Relaxed point defects in BaY2Te4 (Pnma)

Each is one defect in a periodic cell, named by the atoms that it adds and removes. Nearby atoms may have rearranged, and its site needn't be the most stable one. Unless it was free, the lattice is the bulk crystal's, which may come from another functional.

Y in place of one Ba atom (Ba11Te48Y25, charge +1), relaxed in r2SCAN:
84
Lattice="0 -13.4507 0 -13.8022 0 0 0 0 -16.278" pbc="T T T"
Te -5.138 -12.333 -15.828
Te -5.141 -7.861 -15.823
Te -5.142 -3.356 -15.822
Te -1.268 -7.858 -15.059
Te -1.262 -3.352 -15.063
Te -1.268 -12.331 -15.046
Y -8.022 -12.33 -14.716
Y -8.03 -7.859 -14.713
Y -8.031 -3.352 -14.713
Y -13.007 -10.089 -14.487
Y -13.015 -5.605 -14.486
Y -13.006 -1.117 -14.486
Te -10.989 -12.331 -13.671
Te -10.993 -7.849 -13.668
Te -10.995 -3.363 -13.666
Ba -3.61 -10.087 -13.513
Ba -3.607 -5.614 -13.518
Ba -3.616 -1.128 -13.511
Te -7.279 -10.093 -12.763
Te -7.288 -5.604 -12.771
Te -7.279 -1.115 -12.764
Te -0.401 -10.087 -11.634
Te -0.404 -5.605 -11.626
Te -0.4 -1.123 -11.632
Ba -10.503 -10.096 -10.897
Ba -10.513 -5.609 -10.882
Ba -10.502 -1.119 -10.899
Te -4.084 -12.334 -10.756
Te -4.095 -7.853 -10.743
Te -4.095 -3.363 -10.743
Y -6.08 -10.106 -9.911
Y -6.107 -5.607 -9.922
Y -6.082 -1.11 -9.912
Y -1.141 -12.33 -9.69
Y -1.163 -7.865 -9.689
Y -1.163 -3.343 -9.687
Te -8.148 -12.331 -9.354
Te -8.142 -7.873 -9.344
Te -8.143 -3.34 -9.342
Te -12.058 -12.335 -8.604
Te -12.088 -7.877 -8.604
Te -12.086 -3.341 -8.604
Te -1.728 -5.606 -7.666
Te -1.795 -10.203 -7.537
Te -1.796 -1.01 -7.538
Te -5.545 -10.176 -6.861
Te -5.653 -5.608 -6.906
Te -5.551 -1.043 -6.864
Y -12.663 -10.103 -6.553
Y -12.65 -5.609 -6.565
Y -12.664 -1.116 -6.554
Y -7.689 -12.333 -6.342
Y -7.676 -7.872 -6.328
Y -7.674 -3.341 -6.327
Te -9.7 -10.111 -5.492
Te -9.685 -5.605 -5.539
Te -9.701 -1.1 -5.494
Y -3.312 -12.326 -5.353
Ba -3.294 -7.819 -5.417
Ba -3.293 -3.39 -5.416
Te -13.597 -12.335 -4.67
Te -13.404 -7.848 -4.628
Te -13.405 -3.371 -4.629
Te -6.221 -12.336 -3.633
Te -6.503 -7.851 -3.513
Te -6.503 -3.371 -3.512
Te -2.834 -10.189 -2.875
Te -2.831 -1.026 -2.871
Ba -10.205 -7.836 -2.75
Ba -10.202 -3.375 -2.752
Ba -10.261 -12.328 -2.739
Te -2.822 -5.607 -2.63
Y -0.841 -12.335 -1.799
Y -0.824 -7.857 -1.817
Y -0.822 -3.364 -1.818
Y -5.739 -10.09 -1.59
Y -5.772 -5.609 -1.567
Y -5.736 -1.128 -1.59
Te -12.582 -10.095 -1.248
Te -12.582 -5.612 -1.245
Te -12.582 -1.12 -1.246
Te -8.62 -10.11 -0.518
Te -8.647 -5.605 -0.467
Te -8.618 -1.101 -0.52
